Relaxed structures from a DFT study of O at the coincidence interface of Mo(110) with Al-terminated α-Al2O3(0001)

They can include metastable forms and reference structures, such as a clean host or a free molecule. Learned potentials proposed many of the starting structures, and made any amorphous part.

A periodic cell (Al32Mo69O49), relaxed in r2SCAN with the first 27 atoms held:
150
Lattice="6.3667 5.1451 0 -5.4572 7.7176 0 0.1768 0.0924 24.0714" pbc="T T T"
O 5.239 6.445 20.442
O 1.099 3.025 20.467
O 3.167 4.872 20.519
O 0.704 5.77 20.513
O -1.648 6.896 20.548
O 0.429 8.667 20.546
O -2.083 9.647 20.523
O 0.149 11.355 20.457
O -1.373 4.248 20.568
O 2.981 7.551 20.59
O -4.165 8.044 20.561
O 2.474 10.257 20.609
Al -0.515 2.808 21.089
Al 4.003 3.462 21.083
Al -3.272 6.664 21.111
Al 1.34 7.282 21.09
Mo -1.256 5.036 23.339
Mo 3.264 7.663 23.337
Mo 2.335 2.534 23.378
Mo 1.412 5.126 23.393
Mo -4.881 7.73 23.399
Mo 2.358 10.253 23.37
Mo 4.191 5.142 23.454
Mo -2.11 7.685 23.47
Mo -0.348 10.283 23.501
Mo 0.545 7.733 23.584
Mo -0.367 2.527 23.663
Mo 1.335 1.165 1.524
Mo 3.111 3.75 1.49
Mo -2.349 3.764 1.505
Mo 0.415 3.774 1.543
Mo -3.227 6.32 1.482
Mo -0.516 6.309 1.534
Mo 2.223 6.332 1.506
Mo -1.433 8.918 1.549
Mo 1.339 8.895 1.538
Mo 0.419 11.467 1.495
Mo 4.922 6.298 1.577
Mo -0.481 2.467 3.769
Mo 2.245 2.466 3.768
Mo -1.396 5.038 3.753
Mo 1.338 5.036 3.76
Mo 4.066 5.037 3.755
Mo -5.023 7.608 3.764
Mo -2.3 7.611 3.767
Mo 0.431 7.615 3.766
Mo 3.154 7.623 3.772
Mo -0.482 10.192 3.756
Mo 2.252 10.194 3.757
Mo 1.358 1.193 5.995
Mo -2.272 3.761 5.994
Mo 0.457 3.762 6.001
Mo 3.194 3.769 6.004
Mo -3.183 6.338 5.989
Mo -0.447 6.341 5.992
Mo 2.289 6.324 5.983
Mo 5.004 6.329 5.998
Mo -1.373 8.919 5.996
Mo 1.359 8.909 5.998
Mo 0.462 11.485 5.992
Mo -0.44 2.467 8.236
Mo 4.108 5.046 8.239
Mo -1.343 5.059 8.212
Mo 1.401 5.063 8.232
Mo -5.006 7.647 8.244
Mo -2.246 7.641 8.215
Mo 0.513 7.626 8.152
Mo 3.212 7.612 8.227
Mo -0.425 10.212 8.231
Mo 2.293 10.208 8.213
Mo 2.293 2.492 8.255
Mo -1.24 8.88 10.302
Mo -2.281 3.787 10.427
Mo 0.52 3.863 10.433
Mo 2.314 6.3 10.382
Mo -3.151 6.405 10.399
Mo -0.424 6.402 10.404
Mo 0.565 11.57 10.448
Mo 1.423 1.278 10.515
Mo 3.262 3.762 10.505
Mo 5.051 6.347 10.522
Mo 1.424 8.942 10.468
O -2.433 9.737 11.635
Mo -0.423 2.738 12.384
Mo -1.357 5.133 12.424
Mo 2.384 10.393 12.447
Al 2.966 7.709 12.883
Al 1.679 4.607 13.232
Al 6.058 5.184 13.26
Al -1.174 8.493 13.397
O 2.249 6.236 13.831
O 1.871 8.811 13.889
O 0.352 1.62 13.965
O -0.027 4.366 13.95
O -0.319 7.022 13.961
O 4.372 7.652 13.97
O -0.463 9.952 14.038
O 1.563 11.565 13.974
O 2.44 3.277 14.051
O 4.534 5.016 14.065
O -2.381 5.544 14.07
O -2.758 8.271 14.053
Al 4.002 3.505 14.9
Al 1.205 7.363 14.923
Al -3.302 6.82 14.984
Al -0.601 2.864 15.084
Al 1.912 1.815 15.164
Al -0.902 5.665 15.318
Al 3.744 6.21 15.263
Al 0.958 10.106 15.253
O 0.717 5.95 16.115
O 2.692 7.528 16.142
O -4.143 7.944 16.148
O 0.858 3.046 16.185
O -1.403 4.084 16.171
O 3.16 4.705 16.161
O 5.251 6.632 16.217
O -1.869 6.917 16.243
O 0.436 8.528 16.151
O -2.02 9.844 16.185
O 2.515 10.478 16.172
O -0.021 11.394 16.19
Al 1.582 4.574 17.031
Al 6.124 5.217 17.044
Al 3.373 9.082 17.036
Al -1.17 8.465 17.065
Al 4.066 3.47 17.527
Al -0.463 2.826 17.622
Al -3.215 6.69 17.586
Al 1.335 7.338 17.55
O 0.199 4.391 18.345
O 4.745 5.014 18.331
O 0.393 1.418 18.355
O 2.461 3.374 18.355
O -2.366 5.3 18.405
O 2.2 5.959 18.358
O -0.27 7.213 18.378
O 4.274 7.888 18.383
O -2.54 8.229 18.383
O 2.019 8.867 18.375
O -0.539 9.776 18.36
O 1.554 11.707 18.387
Al 1.906 1.768 19.382
Al -0.801 5.646 19.4
Al 3.755 6.283 19.37
Al 0.991 10.114 19.395
Al 1.648 4.526 19.617
Al 6.163 5.15 19.628
Al -1.105 8.386 19.663
Al 3.468 9.051 19.668

A slab (Al32Mo69O48), relaxed in r2SCAN with the first 27 atoms held:
149
Lattice="6.3667 5.1451 0 -5.4572 7.7176 0 0 0 35.6" pbc="T T F"
O 1.099 3.026 13.116
O 5.24 6.446 13.091
O 0.15 11.355 13.106
O -1.373 4.248 13.217
O 3.167 4.872 13.168
O 0.704 5.77 13.162
O -1.648 6.896 13.197
O 2.981 7.551 13.239
O -4.165 8.044 13.21
O 0.429 8.667 13.195
O -2.083 9.647 13.171
O 2.474 10.257 13.258
Al -0.515 2.808 13.738
Al 4.003 3.462 13.732
Al 1.34 7.282 13.739
Al -3.272 6.664 13.76
Mo 2.335 2.534 16.026
Mo -1.256 5.036 15.988
Mo 1.413 5.127 16.042
Mo -4.881 7.73 16.048
Mo 3.264 7.663 15.986
Mo 2.358 10.253 16.019
Mo 4.191 5.142 16.103
Mo -2.11 7.685 16.119
Mo -0.348 10.283 16.15
Mo 0.545 7.733 16.233
Mo -0.367 2.527 16.312
Al 1.685 4.624 6.51
Al 6.235 5.263 6.5
Al -1.048 8.481 6.504
Al 3.499 9.127 6.514
O 2.569 3.195 6.646
O 0.497 1.675 6.664
O 0.028 4.401 6.686
O 4.578 5.043 6.676
O -2.232 5.535 6.676
O 2.314 6.181 6.669
O -0.164 7.057 6.665
O 4.385 7.702 6.652
O -2.702 8.254 6.683
O 1.844 8.899 6.694
O -0.41 10.033 6.669
O 1.659 11.553 6.659
Al 4.071 3.538 7.548
Al -0.478 2.894 7.553
Al -3.207 6.753 7.563
Al 1.34 7.395 7.566
Al 1.954 1.799 7.814
Al -0.776 5.657 7.825
Al 3.773 6.303 7.813
Al 1.044 10.157 7.826
O 0.932 3.061 8.835
O -1.36 4.055 8.811
O 3.187 4.698 8.788
O 0.764 5.972 8.831
O 5.309 6.617 8.82
O -4.088 7.907 8.801
O 0.462 8.551 8.822
O -1.965 9.823 8.826
O 2.582 10.464 8.842
O 0.022 11.415 8.839
O -1.8 6.913 8.855
O 2.75 7.563 8.853
Al 1.613 4.588 9.694
Al 6.155 5.235 9.693
Al -1.126 8.442 9.715
Al 3.43 9.085 9.721
Al -0.458 2.836 10.157
Al 4.092 3.468 10.153
Al -3.196 6.686 10.169
Al 1.35 7.338 10.168
O 0.399 1.43 10.992
O 2.493 3.373 11.015
O 0.218 4.382 11.002
O 4.761 5.015 10.982
O 2.218 5.961 11.027
O -0.249 7.217 11.05
O 4.309 7.89 11.043
O -2.524 8.224 11.027
O -0.529 9.782 11.024
O 1.581 11.709 11.044
O -2.349 5.307 11.06
O 2.038 8.868 11.052
Al 1.914 1.78 11.99
Al -0.788 5.644 12.014
Al 3.77 6.29 11.988
Al 1.005 10.123 12.015
Al 1.652 4.528 12.254
Al 6.171 5.154 12.259
Al -1.102 8.386 12.298
Al 3.474 9.05 12.308
Mo 1.484 1.241 18.242
Mo -2.203 3.845 18.223
Mo 3.258 3.831 18.206
Mo -3.076 6.401 18.2
Mo 2.37 6.409 18.224
Mo 0.567 11.547 18.217
Mo 0.564 3.854 18.266
Mo -0.368 6.392 18.251
Mo 5.069 6.381 18.286
Mo -1.286 9.001 18.267
Mo 1.49 8.978 18.256
Mo -0.359 2.547 20.477
Mo 2.37 2.547 20.488
Mo -1.278 5.117 20.465
Mo 1.457 5.115 20.473
Mo 4.184 5.112 20.473
Mo -4.899 7.692 20.479
Mo -2.176 7.689 20.487
Mo 0.549 7.689 20.483
Mo 3.276 7.694 20.49
Mo -0.36 10.268 20.463
Mo 2.371 10.27 20.477
Mo 1.448 1.256 22.695
Mo -2.176 3.829 22.704
Mo 0.541 3.834 22.709
Mo 3.283 3.835 22.707
Mo -3.078 6.404 22.699
Mo -0.345 6.407 22.707
Mo 2.372 6.405 22.703
Mo 5.095 6.401 22.712
Mo -1.281 8.982 22.713
Mo 1.445 8.978 22.711
Mo 0.557 11.547 22.713
Mo -0.365 2.54 24.939
Mo 2.356 2.561 24.931
Mo -1.267 5.113 24.936
Mo 4.204 5.14 24.924
Mo -4.905 7.666 24.919
Mo -2.162 7.71 24.915
Mo 0.545 7.695 24.901
Mo 3.247 7.668 24.925
Mo 2.383 10.257 24.928
Mo 1.462 5.128 24.959
Mo -0.358 10.264 24.962
Mo 1.453 1.272 27.112
Mo -2.165 3.782 27.139
Mo 3.303 3.828 27.124
Mo -0.409 6.425 27.137
Mo 2.34 6.389 27.074
Mo 5.11 6.394 27.07
Mo -1.287 8.988 27.142
Mo 1.493 8.995 27.136
Mo 0.566 11.557 27.121
Mo -3.094 6.425 27.175
Mo 0.579 3.828 27.305
Mo 2.203 2.679 28.931
Mo -1.364 5.001 29.034
Mo 2.528 10.305 29.044

A slab (Al32Mo70O49), relaxed in r2SCAN with the first 27 atoms held:
151
Lattice="6.3667 5.1451 0 -5.4572 7.7176 0 0 0 35.6" pbc="T T F"
O 1.099 3.025 13.116
O 5.239 6.445 13.091
O 0.149 11.355 13.106
O -1.373 4.248 13.217
O 3.167 4.872 13.168
O 0.704 5.77 13.162
O -1.648 6.896 13.197
O 2.981 7.551 13.239
O -4.165 8.044 13.21
O 0.429 8.667 13.195
O -2.083 9.647 13.171
O 2.474 10.257 13.258
Al -0.515 2.808 13.738
Al 4.003 3.462 13.732
Al 1.34 7.282 13.739
Al -3.272 6.664 13.76
Mo 2.335 2.534 16.026
Mo -1.256 5.036 15.988
Mo 1.412 5.126 16.042
Mo -4.881 7.73 16.048
Mo 3.264 7.663 15.986
Mo 2.358 10.253 16.019
Mo 4.191 5.142 16.103
Mo -2.11 7.685 16.119
Mo 0.545 7.733 16.233
Mo -0.348 10.283 16.15
Mo -0.367 2.527 16.312
Al 1.685 4.624 6.51
Al 6.235 5.263 6.5
Al -1.048 8.481 6.503
Al 3.499 9.127 6.514
O 2.569 3.195 6.646
O 0.497 1.675 6.664
O 0.028 4.401 6.686
O 4.578 5.042 6.675
O -2.232 5.535 6.676
O 2.314 6.181 6.669
O -0.164 7.057 6.665
O 4.385 7.702 6.652
O -2.702 8.254 6.683
O 1.844 8.899 6.694
O -0.41 10.033 6.669
O 1.659 11.553 6.659
Al 4.071 3.538 7.548
Al -0.478 2.894 7.553
Al -3.207 6.753 7.563
Al 1.34 7.395 7.566
Al 1.954 1.799 7.814
Al -0.776 5.657 7.825
Al 3.773 6.303 7.813
Al 1.044 10.157 7.826
O 0.932 3.06 8.835
O -1.36 4.055 8.811
O 3.187 4.698 8.788
O 0.764 5.972 8.831
O 5.309 6.617 8.82
O -4.088 7.907 8.801
O 0.462 8.551 8.822
O -1.965 9.823 8.826
O 2.582 10.464 8.842
O 0.022 11.415 8.839
O -1.801 6.913 8.855
O 2.75 7.563 8.853
Al 1.613 4.588 9.694
Al 6.155 5.235 9.693
Al -1.127 8.442 9.715
Al 3.43 9.085 9.72
Al -0.458 2.836 10.157
Al 4.092 3.468 10.153
Al -3.196 6.685 10.169
Al 1.35 7.338 10.168
O 0.399 1.43 10.992
O 2.493 3.373 11.015
O 0.218 4.381 11.002
O 4.761 5.015 10.982
O 2.218 5.961 11.027
O -0.249 7.217 11.05
O 4.309 7.889 11.043
O -2.524 8.224 11.027
O -0.529 9.782 11.023
O 1.581 11.708 11.044
O -2.349 5.306 11.06
O 2.038 8.868 11.052
Al 1.915 1.78 11.989
Al -0.788 5.644 12.015
Al 3.77 6.29 11.987
Al 1.005 10.122 12.015
Al 1.652 4.528 12.254
Al 6.171 5.154 12.259
Al -1.102 8.386 12.297
Al 3.473 9.05 12.308
Mo 1.484 1.243 18.245
Mo -2.201 3.846 18.225
Mo 3.262 3.834 18.205
Mo -3.075 6.402 18.2
Mo 2.372 6.411 18.223
Mo 0.569 11.55 18.218
Mo 0.565 3.857 18.263
Mo -0.366 6.394 18.252
Mo 5.072 6.383 18.286
Mo -1.286 9.002 18.265
Mo 1.491 8.98 18.257
Mo -0.358 2.547 20.478
Mo 2.371 2.547 20.486
Mo -1.277 5.119 20.469
Mo 1.461 5.117 20.472
Mo 4.191 5.116 20.471
Mo -4.896 7.69 20.48
Mo -2.175 7.689 20.487
Mo 0.548 7.693 20.482
Mo 3.275 7.698 20.487
Mo -0.358 10.27 20.468
Mo 2.371 10.272 20.475
Mo 1.462 1.255 22.7
Mo -2.184 3.841 22.703
Mo 0.546 3.843 22.704
Mo 3.293 3.829 22.705
Mo -3.082 6.41 22.711
Mo -0.354 6.419 22.712
Mo 2.372 6.409 22.692
Mo 5.106 6.404 22.705
Mo -1.282 8.982 22.721
Mo 1.449 8.985 22.716
Mo 0.564 11.54 22.714
Mo -0.358 2.543 24.878
Mo 2.358 2.547 24.949
Mo -1.29 5.13 24.941
Mo 4.186 5.094 24.894
Mo 1.477 5.154 24.906
Mo -4.892 7.671 24.949
Mo 0.547 7.705 24.915
Mo 3.254 7.677 24.927
Mo -2.166 7.724 24.952
Mo -0.345 10.258 24.975
Mo 2.383 10.265 24.962
Mo 0.551 3.893 27.048
Mo 5.086 6.324 27.026
Mo 3.325 3.835 27.099
Mo -0.382 6.419 27.127
Mo 2.36 6.393 27.063
Mo -1.294 9.013 27.141
Mo 1.454 1.306 27.234
Mo -2.152 3.749 27.204
Mo -3.08 6.428 27.235
Mo 1.507 9.004 27.176
Mo 0.575 11.565 27.172
Mo -0.559 2.203 29.122
Mo 1.634 3.104 29.122
Mo -1.218 4.899 29.137
Mo 2.565 10.275 29.09
O 0.029 3.853 30.303

A slab (Al32Mo70O49), relaxed in r2SCAN with the first 27 atoms held:
151
Lattice="6.3667 5.1451 0 -5.4572 7.7176 0 0 0 35.6" pbc="T T F"
O 1.099 3.025 13.116
O 5.239 6.445 13.091
O 0.149 11.355 13.106
O -1.373 4.248 13.217
O 3.167 4.872 13.168
O 0.704 5.77 13.162
O -1.648 6.896 13.197
O 2.981 7.551 13.239
O -4.165 8.044 13.21
O 0.429 8.667 13.195
O -2.083 9.647 13.171
O 2.474 10.257 13.258
Al -0.515 2.808 13.738
Al 4.003 3.462 13.732
Al 1.34 7.282 13.739
Al -3.272 6.664 13.76
Mo 2.335 2.534 16.026
Mo -1.256 5.036 15.988
Mo 1.412 5.126 16.042
Mo -4.881 7.73 16.048
Mo 3.264 7.663 15.986
Mo 2.358 10.253 16.019
Mo 4.191 5.142 16.103
Mo -2.11 7.685 16.119
Mo 0.545 7.733 16.233
Mo -0.348 10.283 16.15
Mo -0.367 2.527 16.312
Al 1.684 4.624 6.51
Al 6.235 5.263 6.5
Al -1.048 8.481 6.504
Al 3.499 9.127 6.514
O 2.569 3.195 6.647
O 0.497 1.674 6.664
O 0.028 4.401 6.686
O 4.578 5.042 6.676
O -2.232 5.534 6.677
O 2.314 6.181 6.669
O -0.163 7.057 6.665
O 4.385 7.701 6.653
O -2.702 8.254 6.683
O 1.844 8.899 6.694
O -0.41 10.032 6.67
O 1.659 11.553 6.66
Al 4.071 3.538 7.548
Al -0.478 2.894 7.553
Al -3.207 6.753 7.563
Al 1.34 7.395 7.566
Al 1.954 1.799 7.814
Al -0.776 5.657 7.825
Al 3.773 6.303 7.814
Al 1.044 10.157 7.826
O 0.932 3.06 8.835
O -1.36 4.055 8.811
O 3.188 4.697 8.789
O 0.764 5.971 8.832
O 5.309 6.617 8.82
O -4.087 7.906 8.802
O 0.462 8.55 8.822
O -1.965 9.823 8.826
O 2.583 10.464 8.843
O 0.023 11.415 8.839
O -1.8 6.912 8.856
O 2.75 7.563 8.853
Al 1.613 4.587 9.694
Al 6.155 5.234 9.693
Al -1.126 8.442 9.715
Al 3.43 9.084 9.721
Al -0.458 2.836 10.157
Al 4.092 3.468 10.153
Al -3.196 6.685 10.169
Al 1.35 7.337 10.168
O 0.399 1.43 10.992
O 2.493 3.373 11.015
O 0.218 4.381 11.002
O 4.761 5.015 10.982
O 2.218 5.961 11.027
O -0.249 7.217 11.05
O 4.309 7.889 11.043
O -2.524 8.224 11.027
O -0.529 9.782 11.023
O 1.581 11.708 11.044
O -2.349 5.306 11.06
O 2.038 8.868 11.052
Al 1.915 1.78 11.989
Al -0.788 5.644 12.014
Al 3.771 6.29 11.987
Al 1.005 10.122 12.015
Al 1.652 4.528 12.254
Al 6.171 5.154 12.259
Al -1.102 8.386 12.297
Al 3.473 9.05 12.308
Mo 1.486 1.242 18.242
Mo -2.202 3.844 18.223
Mo 3.26 3.829 18.205
Mo -3.075 6.401 18.201
Mo 2.372 6.409 18.225
Mo 0.568 11.548 18.218
Mo 0.563 3.855 18.263
Mo -0.366 6.391 18.252
Mo 5.073 6.38 18.287
Mo -1.283 8.999 18.265
Mo 1.491 8.979 18.256
Mo -0.357 2.546 20.477
Mo 2.373 2.544 20.481
Mo -1.276 5.116 20.468
Mo 1.464 5.113 20.475
Mo 4.19 5.113 20.475
Mo -4.896 7.688 20.482
Mo -2.177 7.687 20.485
Mo 0.552 7.688 20.484
Mo 3.278 7.694 20.486
Mo -0.36 10.267 20.468
Mo 2.37 10.267 20.477
Mo 1.45 1.251 22.698
Mo -2.178 3.828 22.704
Mo 0.552 3.833 22.702
Mo 3.294 3.829 22.713
Mo -3.077 6.406 22.703
Mo -0.351 6.411 22.699
Mo 2.37 6.401 22.698
Mo 5.095 6.397 22.701
Mo -1.279 8.978 22.713
Mo 1.451 8.979 22.716
Mo 0.566 11.542 22.714
Mo -0.347 2.538 24.926
Mo 2.372 2.545 24.942
Mo -1.268 5.117 24.924
Mo 1.462 5.135 24.928
Mo 4.209 5.109 24.906
Mo -4.91 7.666 24.919
Mo -2.169 7.699 24.929
Mo 0.543 7.691 24.91
Mo 3.269 7.662 24.931
Mo -0.352 10.253 24.981
Mo 2.376 10.263 24.952
Mo 3.231 3.87 27.104
Mo -0.374 6.409 27.121
Mo 2.381 6.385 27.074
Mo 5.131 6.41 27.118
Mo 1.56 8.952 27.146
Mo 1.454 1.229 27.163
Mo -2.161 3.805 27.152
Mo 0.55 3.831 27.19
Mo -3.113 6.403 27.19
Mo -1.202 8.967 27.171
Mo 0.536 11.502 27.231
O -0.99 10.614 28.473
Mo 2.25 2.521 28.991
Mo -0.337 2.579 29.127
Mo -1.304 5.045 29.083
Mo 2.526 10.204 29.067

A slab (Al32Mo70O49), relaxed in r2SCAN with the first 27 atoms held:
151
Lattice="6.3667 5.1451 0 -5.4572 7.7176 0 0 0 35.6" pbc="T T F"
O 1.099 3.025 13.116
O 5.239 6.445 13.091
O 0.149 11.355 13.106
O -1.373 4.248 13.217
O 3.167 4.872 13.168
O 0.704 5.77 13.162
O -1.648 6.896 13.197
O 2.981 7.551 13.239
O -4.165 8.044 13.21
O 0.429 8.667 13.195
O -2.083 9.647 13.171
O 2.474 10.257 13.258
Al -0.515 2.808 13.738
Al 4.003 3.462 13.732
Al 1.34 7.282 13.739
Al -3.272 6.664 13.76
Mo 2.335 2.534 16.026
Mo -1.256 5.036 15.988
Mo 1.412 5.126 16.042
Mo -4.881 7.73 16.048
Mo 3.264 7.663 15.986
Mo 2.358 10.253 16.019
Mo 4.191 5.142 16.103
Mo -2.11 7.685 16.119
Mo 0.545 7.733 16.233
Mo -0.348 10.283 16.15
Mo -0.367 2.527 16.312
Al 1.684 4.624 6.509
Al 6.235 5.263 6.499
Al -1.048 8.481 6.503
Al 3.499 9.127 6.513
O 2.569 3.195 6.646
O 0.497 1.675 6.664
O 0.028 4.401 6.686
O 4.578 5.042 6.675
O -2.232 5.535 6.676
O 2.314 6.181 6.669
O -0.164 7.057 6.665
O 4.385 7.702 6.652
O -2.702 8.254 6.683
O 1.844 8.899 6.693
O -0.41 10.032 6.669
O 1.659 11.553 6.659
Al 4.071 3.538 7.547
Al -0.478 2.894 7.553
Al -3.207 6.753 7.562
Al 1.34 7.395 7.565
Al 1.954 1.799 7.813
Al -0.776 5.657 7.824
Al 3.773 6.303 7.813
Al 1.044 10.157 7.825
O 0.932 3.06 8.834
O -1.36 4.055 8.811
O 3.188 4.698 8.788
O 0.764 5.971 8.831
O 5.309 6.617 8.82
O -4.087 7.906 8.801
O 0.462 8.551 8.822
O -1.965 9.823 8.826
O 2.582 10.464 8.842
O 0.022 11.415 8.839
O -1.8 6.913 8.855
O 2.75 7.563 8.852
Al 1.613 4.587 9.694
Al 6.155 5.235 9.693
Al -1.126 8.442 9.714
Al 3.43 9.085 9.72
Al -0.458 2.836 10.156
Al 4.092 3.468 10.152
Al -3.196 6.685 10.169
Al 1.35 7.338 10.168
O 0.399 1.43 10.992
O 2.493 3.373 11.015
O 0.218 4.382 11.002
O 4.761 5.015 10.981
O 2.218 5.961 11.027
O -0.249 7.217 11.049
O 4.309 7.889 11.043
O -2.524 8.224 11.027
O -0.529 9.782 11.023
O 1.581 11.708 11.044
O -2.349 5.306 11.06
O 2.038 8.868 11.052
Al 1.915 1.78 11.989
Al -0.788 5.644 12.014
Al 3.77 6.29 11.987
Al 1.005 10.122 12.015
Al 1.652 4.528 12.254
Al 6.171 5.154 12.259
Al -1.102 8.386 12.297
Al 3.473 9.05 12.307
Mo 1.485 1.242 18.244
Mo -2.2 3.845 18.223
Mo 3.261 3.832 18.205
Mo -3.074 6.402 18.198
Mo 2.372 6.411 18.225
Mo 0.568 11.549 18.217
Mo 0.565 3.855 18.265
Mo -0.364 6.393 18.252
Mo 5.072 6.383 18.286
Mo -1.283 9 18.265
Mo 1.492 8.981 18.257
Mo 2.376 2.547 20.483
Mo -0.355 2.55 20.476
Mo -1.276 5.119 20.469
Mo 1.464 5.117 20.475
Mo 4.191 5.117 20.478
Mo -4.891 7.691 20.476
Mo -2.171 7.689 20.487
Mo 0.552 7.69 20.484
Mo 3.28 7.697 20.486
Mo -0.358 10.27 20.469
Mo 2.371 10.269 20.473
Mo 1.453 1.259 22.695
Mo -2.173 3.83 22.7
Mo 0.559 3.837 22.706
Mo 3.294 3.832 22.705
Mo -3.076 6.411 22.706
Mo -0.346 6.413 22.702
Mo 2.367 6.409 22.706
Mo 5.102 6.4 22.704
Mo -1.274 8.982 22.716
Mo 1.454 8.983 22.715
Mo 0.567 11.541 22.71
Mo -0.351 2.55 24.926
Mo -1.267 5.121 24.924
Mo 1.485 5.141 24.934
Mo 4.204 5.131 24.887
Mo -4.905 7.675 24.929
Mo -2.16 7.708 24.907
Mo 0.527 7.715 24.928
Mo 3.271 7.672 24.934
Mo 2.383 10.253 24.932
Mo 2.399 2.534 24.95
Mo -0.355 10.271 24.969
Mo 1.482 1.262 27.143
Mo 3.29 3.881 27.106
Mo -0.385 6.387 27.109
Mo 2.37 6.41 27.076
Mo 5.137 6.421 27.111
Mo 1.506 8.999 27.146
Mo 0.559 11.571 27.082
Mo -2.167 3.804 27.16
Mo 0.577 3.829 27.171
Mo -3.099 6.433 27.157
Mo -1.26 8.95 27.451
Mo 2.524 10.251 29.039
Mo -0.285 2.605 29.092
Mo 2.373 2.714 29.09
Mo -1.301 5.051 29.078
O -1.633 9.213 29.322

A slab (Al32Mo70O49), relaxed in r2SCAN with the first 27 atoms held:
151
Lattice="6.3667 5.1451 0 -5.4572 7.7176 0 0 0 35.6" pbc="T T F"
O 1.099 3.025 13.116
O 5.239 6.445 13.091
O 0.149 11.355 13.106
O -1.373 4.248 13.217
O 3.167 4.872 13.168
O 0.704 5.77 13.162
O -1.648 6.896 13.197
O 2.981 7.551 13.239
O -4.165 8.044 13.21
O 0.429 8.667 13.195
O -2.083 9.647 13.171
O 2.474 10.257 13.258
Al -0.515 2.808 13.738
Al 4.003 3.462 13.732
Al 1.34 7.282 13.739
Al -3.272 6.664 13.76
Mo 2.335 2.534 16.026
Mo -1.256 5.036 15.988
Mo 1.412 5.126 16.042
Mo -4.881 7.73 16.048
Mo 3.264 7.663 15.986
Mo 2.358 10.253 16.019
Mo 4.191 5.142 16.103
Mo -2.11 7.685 16.119
Mo 0.545 7.733 16.233
Mo -0.348 10.283 16.15
Mo -0.367 2.527 16.312
O 2.443 3.435 5.209
Al 1.632 4.704 6.148
Al 6.234 5.272 6.455
Al -1.052 8.493 6.5
Al 3.499 9.125 6.51
O -0.165 7.067 6.649
O 4.395 7.705 6.648
O 0.511 1.67 6.683
O 2.531 3.252 6.724
O 0.048 4.421 6.688
O 4.583 5.048 6.68
O -2.229 5.534 6.671
O 2.304 6.178 6.666
O -2.705 8.268 6.708
O 1.841 8.904 6.689
O -0.431 10.053 6.672
O 1.656 11.564 6.665
Al -0.461 2.913 7.54
Al 4.11 3.571 7.585
Al -3.201 6.742 7.563
Al 1.339 7.39 7.563
Al -0.76 5.657 7.82
Al 3.767 6.303 7.804
Al 1.047 10.154 7.825
Al 1.918 1.734 7.893
O 0.936 3.048 8.839
O -1.352 4.057 8.806
O 3.208 4.688 8.805
O 0.762 5.993 8.842
O 5.308 6.617 8.823
O 2.751 7.566 8.845
O -4.086 7.892 8.825
O 0.457 8.559 8.812
O -1.977 9.832 8.819
O 2.587 10.462 8.838
O -1.798 6.914 8.853
O 0.033 11.409 8.853
Al 1.611 4.591 9.665
Al 6.145 5.236 9.701
Al -1.123 8.443 9.715
Al 3.435 9.082 9.716
Al -0.459 2.833 10.154
Al 4.086 3.475 10.17
Al -3.195 6.682 10.174
Al 1.351 7.334 10.166
O 0.398 1.428 10.994
O 2.49 3.369 11.018
O 0.219 4.383 10.995
O 4.762 5.014 10.99
O 2.222 5.961 11.026
O 4.309 7.89 11.042
O -2.523 8.225 11.025
O 2.038 8.868 11.048
O -0.531 9.783 11.021
O 1.582 11.706 11.049
O -2.348 5.305 11.059
O -0.249 7.221 11.05
Al 1.913 1.78 11.992
Al -0.785 5.643 12.012
Al 3.769 6.291 11.99
Al 1.006 10.122 12.015
Al 1.652 4.528 12.245
Al 6.171 5.153 12.263
Al -1.102 8.386 12.298
Al 3.474 9.05 12.306
Mo 1.485 1.243 18.242
Mo -2.202 3.846 18.224
Mo 3.259 3.831 18.205
Mo -3.076 6.402 18.2
Mo 2.371 6.41 18.225
Mo 0.567 11.55 18.218
Mo 0.562 3.855 18.264
Mo -0.367 6.393 18.251
Mo 5.071 6.382 18.287
Mo -1.285 9 18.266
Mo 1.49 8.98 18.256
Mo -0.358 2.548 20.478
Mo 2.369 2.546 20.484
Mo -1.278 5.119 20.468
Mo 1.46 5.117 20.475
Mo 4.187 5.116 20.476
Mo -4.9 7.691 20.479
Mo -2.177 7.688 20.485
Mo 0.551 7.691 20.484
Mo 3.276 7.698 20.485
Mo -0.362 10.269 20.466
Mo 2.368 10.271 20.476
Mo 1.45 1.256 22.702
Mo -2.18 3.829 22.701
Mo 0.546 3.838 22.703
Mo 3.287 3.834 22.709
Mo -3.084 6.408 22.703
Mo -0.354 6.413 22.704
Mo 2.366 6.404 22.699
Mo 5.092 6.399 22.706
Mo -1.283 8.984 22.715
Mo 1.448 8.981 22.713
Mo 0.559 11.544 22.712
Mo -0.358 2.548 24.926
Mo 2.359 2.553 24.942
Mo -1.276 5.119 24.925
Mo 1.471 5.142 24.938
Mo 4.188 5.115 24.904
Mo -4.921 7.677 24.933
Mo -2.169 7.708 24.933
Mo 0.544 7.696 24.904
Mo 3.263 7.67 24.94
Mo 2.373 10.26 24.939
Mo -0.362 10.266 24.965
Mo 3.255 3.818 27.145
Mo -0.397 6.399 27.121
Mo 2.365 6.407 27.069
Mo 5.13 6.414 27.121
Mo -1.27 8.961 27.126
Mo 1.477 8.992 27.147
Mo 0.544 11.566 27.122
Mo 1.483 1.259 27.184
Mo -2.183 3.807 27.172
Mo 0.549 3.859 27.173
Mo -3.117 6.407 27.183
Mo 2.49 10.245 29.048
Mo -0.311 2.606 29.093
Mo 2.241 2.569 29.05
Mo -1.324 5.061 29.093
